Relaxed crystal structures

Ti3Nb5S12 (P321), relaxed in r2SCAN:
{"group": "P321", "cell": {"a": 5.794, "c": 12.419}, "sites": [["Ti", "2d", "1/3", "2/3", 0.2467], ["Ti", "1a", 0, 0, 0], ["Nb", "1b", 0, 0, 0.5], ["Nb", "2d", "1/3", "2/3", 0.9971], ["Nb", "2d", "1/3", "2/3", 0.5019], ["S", "6g", 0.332, -0.0019, 0.3734], ["S", "6g", 0.6734, 0.0046, 0.8748]]}

TiNb3PS5 (P21), relaxed in r2SCAN:
{"group": "P2_1", "cell": {"a": 5.837, "b": 12.253, "c": 5.823, "beta": 120.09}, "sites": [["Ti", "2a", 0.6752, 0.25, 0.3326], ["Nb", "2a", 0.0006, 0.4968, 0.0005], ["Nb", "2a", 0.6678, 0.4983, 0.3338], ["Nb", "2a", 0.3341, 0.4951, 0.6668], ["P", "2a", 1.0019, 0.3669, 0.3318], ["S", "2a", 0.3334, 0.3696, 0.0024], ["S", "2a", 0.6677, 0.3695, 0.6663], ["S", "2a", 0.3333, 0.6257, 0.9994], ["S", "2a", 0.0029, 0.6244, 0.334], ["S", "2a", 0.6678, 0.6258, 0.6688]]}

ScTi2Nb5S12 (P321), relaxed in r2SCAN:
{"group": "P321", "cell": {"a": 5.859, "c": 12.383}, "sites": [["Ti", "2d", "1/3", "2/3", 0.2467], ["Sc", "1a", 0, 0, 0], ["Nb", "1b", 0, 0, 0.5], ["Nb", "2d", "1/3", "2/3", 0.9972], ["Nb", "2d", "1/3", "2/3", 0.5021], ["S", "6g", 0.3318, -0.0027, 0.3741], ["S", "6g", 0.6606, 0.0043, 0.8719]]}

TiNb3S6 (Cmc21), relaxed in PBEsol:
{"group": "Cmc2_1", "cell": {"a": 3.269, "b": 17.165, "c": 12.426}, "sites": [["Ti", "4a", 0, 0.3327, 0], ["Nb", "4a", 0, -0.0053, 0.2498], ["Nb", "4a", 0, 0.3316, 0.2518], ["Nb", "4a", 0, 0.6624, 0.2494], ["S", "4a", 0, 0.1067, 0.1253], ["S", "4a", 0, 0.4416, 0.1213], ["S", "4a", 0, 0.7726, 0.1218], ["S", "4a", 0, 0.1051, 0.3796], ["S", "4a", 0, 0.4405, 0.3768], ["S", "4a", 0, 0.7752, 0.3769]]}

TiNbFe2 (Fm-3m), relaxed in PBEsol:
{"group": "Fm-3m", "cell": {"a": 5.952}, "sites": [["Ti", "4a", 0, 0, 0], ["Nb", "4b", 0.5, 0.5, 0.5], ["Fe", "8c", 0.25, 0.25, 0.25]]}

TiNb2Fe4Sn (P4/mmm), relaxed in r2SCAN:
{"group": "P4/mmm", "cell": {"a": 4.325, "c": 6.342}, "sites": [["Sn", "1a", 0, 0, 0], ["Ti", "1d", 0.5, 0.5, 0.5], ["Nb", "1c", 0.5, 0.5, 0], ["Nb", "1b", 0, 0, 0.5], ["Fe", "4i", 0, 0.5, 0.2593]]}

TiNb2Fe4Al (P4/mmm), relaxed in PBEsol:
{"group": "P4/mmm", "cell": {"a": 4.191, "c": 5.859}, "sites": [["Al", "1a", 0, 0, 0], ["Ti", "1d", 0.5, 0.5, 0.5], ["Nb", "1c", 0.5, 0.5, 0], ["Nb", "1b", 0, 0, 0.5], ["Fe", "4i", 0, 0.5, 0.2518]]}

TiNb2Co4Zn (P4/mmm), relaxed in PBEsol:
{"group": "P4/mmm", "cell": {"a": 4.206, "c": 5.886}, "sites": [["Zn", "1a", 0, 0, 0], ["Ti", "1d", 0.5, 0.5, 0.5], ["Nb", "1c", 0.5, 0.5, 0], ["Nb", "1b", 0, 0, 0.5], ["Co", "4i", 0, 0.5, 0.253]]}

TiNb2Fe2Co2Zn (P-4m2), relaxed in r2SCAN:
{"group": "P-4m2", "cell": {"a": 4.229, "c": 6.053}, "sites": [["Zn", "1a", 0, 0, 0], ["Ti", "1c", 0.5, 0.5, 0.5], ["Nb", "1b", 0.5, 0.5, 0], ["Nb", "1d", 0, 0, 0.5], ["Fe", "2g", 0, 0.5, 0.2554], ["Co", "2g", 0, 0.5, 0.751]]}

TiNb2Fe2Ru2Ga (P-4m2), relaxed in PBEsol:
{"group": "P-4m2", "cell": {"a": 4.282, "c": 6.03}, "sites": [["Ga", "1a", 0, 0, 0], ["Ti", "1c", 0.5, 0.5, 0.5], ["Nb", "1b", 0.5, 0.5, 0], ["Nb", "1d", 0, 0, 0.5], ["Fe", "2g", 0, 0.5, 0.2501], ["Ru", "2g", 0, 0.5, 0.7475]]}

TiNb2Mn4Zn (P4/mmm), relaxed in r2SCAN:
{"group": "P4/mmm", "cell": {"a": 4.057, "c": 7.309}, "sites": [["Zn", "1a", 0, 0, 0], ["Ti", "1d", 0.5, 0.5, 0.5], ["Nb", "1c", 0.5, 0.5, 0], ["Nb", "1b", 0, 0, 0.5], ["Mn", "4i", 0, 0.5, 0.2396]]}

TiNb2Mn4Al (P4/mmm), relaxed in r2SCAN:
{"group": "P4/mmm", "cell": {"a": 4.419, "c": 6.193}, "sites": [["Al", "1a", 0, 0, 0], ["Ti", "1d", 0.5, 0.5, 0.5], ["Nb", "1c", 0.5, 0.5, 0], ["Nb", "1b", 0, 0, 0.5], ["Mn", "4i", 0, 0.5, 0.2557]]}
